Relaxed structures: Gd on In2AsP(001)

The contact is strained to fit the semiconductor's face, in one or more orientations, and the learned potential PET-MAD chose the terminations. DFT then relaxed each cell, with the semiconductor's middle held.

A periodic cell with two interfaces (As16Gd28In27P17), relaxed in r2SCAN:
88
Lattice="4.2473 4.2479 0 -8.4947 4.2479 0 2.9497 -4.9598 45.2417" pbc="T T T"
As -6.371 4.248 1.5
As -2.124 4.248 1.5
As 2.124 4.248 1.5
In -2.124 2.124 3.049
In 2.124 2.124 3.049
In -2.124 6.372 3.049
P -4.247 2.124 4.501
P 0 2.124 4.501
P -4.247 6.372 4.501
In 0 0 5.954
In -4.247 4.248 5.954
In 0 4.248 5.954
As -6.371 4.248 7.501
As -2.124 4.248 7.501
As 2.124 4.248 7.501
In -2.189 2.084 8.996
In -2.125 6.41 9.117
In 2.022 2.115 9.168
P -0.149 1.617 10.458
P -4.202 2.105 10.562
In 4.254 3.19 10.656
In -0.768 4.165 11.609
In -3.456 3.499 12.627
Gd -1.104 1.277 13.143
Gd 2.771 1.458 13.129
P 0.788 -0.778 13.151
P 1.09 3.55 13.281
Gd 0.895 -0.815 15.786
Gd -3.406 3.461 15.764
Gd 0.818 3.59 15.886
As 2.984 1.397 16.169
As -1.19 1.407 16.256
As -1.385 5.519 16.536
Gd 1.541 0.863 18.832
Gd -1.116 3.328 18.81
Gd -3.542 5.736 18.771
Gd -1.733 -0.098 18.877
Gd -4.475 2.369 19.031
Gd 0.18 -0.701 21.752
Gd 3.454 0.217 21.768
Gd -2.398 1.79 21.792
Gd 0.918 2.788 21.788
Gd -1.71 5.174 21.794
Gd -4.423 2.301 24.57
Gd -1.697 -0.106 24.735
Gd 1.586 0.85 24.654
Gd 4.937 1.582 24.794
Gd -1.184 3.331 24.813
P -5.765 1.386 27.034
P 2.901 1.719 27.14
P -1.396 1.555 27.263
Gd -3.663 3.69 27.632
Gd 0.74 3.716 27.557
Gd 0.797 -0.557 27.657
Gd -5.794 1.221 29.901
Gd 2.96 1.946 30.02
Gd -1.407 1.587 30.134
As -3.569 -0.547 30.349
In 1.162 -0.281 31.029
In -3.946 3.362 30.998
P 0.757 -2.746 31.918
In -1.415 0.406 33.083
Gd 2.888 -2.945 33.646
Gd 2.962 1.161 33.762
As -3.488 -0.746 34.546
As 0.84 -0.803 34.604
As 5.056 -0.722 34.59
In -3.354 1.368 36.252
In 0.763 1.378 36.276
In 0.822 -2.92 36.376
P 2.95 -2.836 37.741
P -1.298 1.412 37.741
P 2.95 1.412 37.741
In -1.298 -0.712 39.194
In 2.95 -0.712 39.194
In -1.298 3.536 39.194
As -3.421 -0.712 40.741
As 0.826 -0.712 40.741
As 5.073 -0.712 40.741
In 0.826 -2.836 42.289
In -3.421 1.412 42.289
In 0.826 1.412 42.289
P 2.95 -2.836 43.742
P -1.298 1.412 43.742
P 2.95 1.412 43.742
In -1.298 -0.712 45.195
In 2.95 -0.712 45.195
In -1.298 3.536 45.195

A periodic cell with two interfaces (As33Gd46In54P31), relaxed in r2SCAN:
164
Lattice="4.2473 8.4958 0 -8.4947 8.4958 0 -2.1091 -1.4195 41.3855" pbc="T T T"
As -2.124 4.248 1.5
As -6.371 8.496 1.5
As -2.124 8.496 1.5
As 2.124 8.496 1.5
As -6.371 12.744 1.5
As -2.124 12.744 1.5
In -2.124 2.124 3.049
In -6.371 6.372 3.049
In -2.124 6.372 3.049
In 2.124 6.372 3.049
In -6.371 10.62 3.049
In -2.124 10.62 3.049
P 0 2.124 4.501
P -4.247 6.372 4.501
P 0 6.372 4.501
P -4.247 10.62 4.501
P 0 10.62 4.501
P -4.247 14.868 4.501
In -4.247 4.248 5.954
In 0 4.248 5.954
In -8.495 8.496 5.954
In -4.247 8.496 5.954
In 0 8.496 5.954
In -4.247 12.744 5.954
As -2.124 4.248 7.501
As -6.371 8.496 7.501
As -2.124 8.496 7.501
As 2.124 8.496 7.501
As -6.371 12.744 7.501
As -2.124 12.744 7.501
In -2.062 2.098 9.033
In -2.159 6.411 8.998
In 2.172 6.399 9
In -6.394 10.529 9.019
In -6.458 6.342 9.147
In -2.11 10.661 9.123
P 0.016 2.397 10.543
P 0.071 6.11 10.517
P -4.27 10.972 10.5
P -4.264 6.123 10.588
P 0.084 10.605 10.684
P -4.347 15.182 10.652
Gd -6.328 12.633 11.418
Gd -2.018 4.36 11.476
In 0.443 8.22 11.843
In -1.014 12.507 12.272
Gd -0.545 0.546 12.577
In -3.318 10.413 12.837
Gd -5.246 7.083 12.99
In -4.122 14.433 13.123
In -2.1 7.485 13.272
As -1.461 3.1 13.835
As -6.583 9.4 13.915
Gd 0.305 10.147 14.169
Gd 1.208 6.523 14.474
In -5.48 12.324 14.572
Gd -2.36 12.616 15.001
Gd -2.91 5.006 15.328
Gd -4.199 9.295 15.606
As 2.499 8.755 15.744
Gd 0.436 2.425 15.797
Gd -7.84 7.322 15.914
As -1.219 7.306 15.929
As -5.117 6.627 16.162
As -0.448 11.34 16.681
Gd 0.38 8.798 17.673
Gd -5.181 12.692 17.656
Gd -0.142 5.174 17.805
Gd -2.907 7.122 18.34
Gd -5.843 4.931 18.366
Gd -0.638 0.845 18.664
Gd -2.672 10.3 18.703
As -8.039 6.522 18.885
Gd -2.874 3.519 18.985
Gd -5.923 8.76 19.033
Gd -7.43 11.677 20.345
Gd 2.331 6.917 20.458
As -4.211 5.83 20.63
Gd -4.209 12.316 20.775
Gd -1.153 5.786 20.915
Gd -0.305 8.948 21.094
P -8.139 8.982 21.349
Gd -1.145 11.784 21.749
Gd -6.824 6.514 21.927
Gd -3.551 8.485 21.918
Gd -1.772 2.174 21.987
P -0.403 4.261 23.118
Gd -6.177 13.374 23.145
Gd -6.438 9.877 23.377
Gd -3.261 5.229 23.566
P -1.756 9.686 23.646
Gd -1.049 -0.361 23.815
Gd -0.285 7.067 24.022
As -5.197 7.369 24.278
Gd -2.991 12.337 24.72
Gd -3.84 2.078 25.11
P -5.699 11.662 25.313
Gd -0.1 3.484 25.824
Gd -3.006 8.49 25.881
P -1.977 5.756 26.006
Gd -5.859 14.427 26.299
Gd -7.081 7.952 26.463
In -1.413 0.661 26.967
Gd -4.543 5.368 27.045
P -7.485 5.291 27.23
In 0.033 8.202 27.264
In -1.71 10.992 27.381
Gd -4.82 11.409 28.006
P -7.212 12.967 28.215
In -3.076 2.754 28.503
In -4.916 8.338 28.644
Gd -1.193 5.554 28.82
In -7.711 10.267 28.908
Gd 2.241 6.82 29.496
Gd -6.532 4.823 29.943
As -3.88 6.174 29.879
Gd -2.241 9.251 30.084
As -4.496 2.702 30.836
As -4.278 11.422 30.811
As -0.703 2.765 30.855
As -8.04 7.13 30.851
As -0.113 7.144 30.964
In -4.374 9.027 32.27
In -4.161 4.86 32.382
In 0.012 4.852 32.369
In -8.483 9.228 32.419
In -4.278 13.516 32.475
In 0.045 9.244 32.574
P -2.109 0.705 33.885
P -6.356 4.952 33.885
P -2.109 4.952 33.885
P -6.356 9.2 33.885
P -2.109 9.2 33.885
P -6.356 13.448 33.885
In -2.109 2.828 35.338
In -6.356 7.076 35.338
In -2.109 7.076 35.338
In 2.138 7.076 35.338
In -6.356 11.324 35.338
In -2.109 11.324 35.338
As -4.233 2.828 36.885
As 0.015 2.828 36.885
As -8.48 7.076 36.885
As -4.233 7.076 36.885
As 0.015 7.076 36.885
As -4.233 11.324 36.885
In -4.233 4.952 38.433
In 0.015 4.952 38.433
In -8.48 9.2 38.433
In -4.233 9.2 38.433
In 0.015 9.2 38.433
In -4.233 13.448 38.433
P -2.109 0.705 39.886
P -6.356 4.952 39.886
P -2.109 4.952 39.886
P -6.356 9.2 39.886
P -2.109 9.2 39.886
P -6.356 13.448 39.886
In -2.109 2.828 41.339
In -6.356 7.076 41.339
In -2.109 7.076 41.339
In 2.138 7.076 41.339
In -6.356 11.324 41.339
In -2.109 11.324 41.339
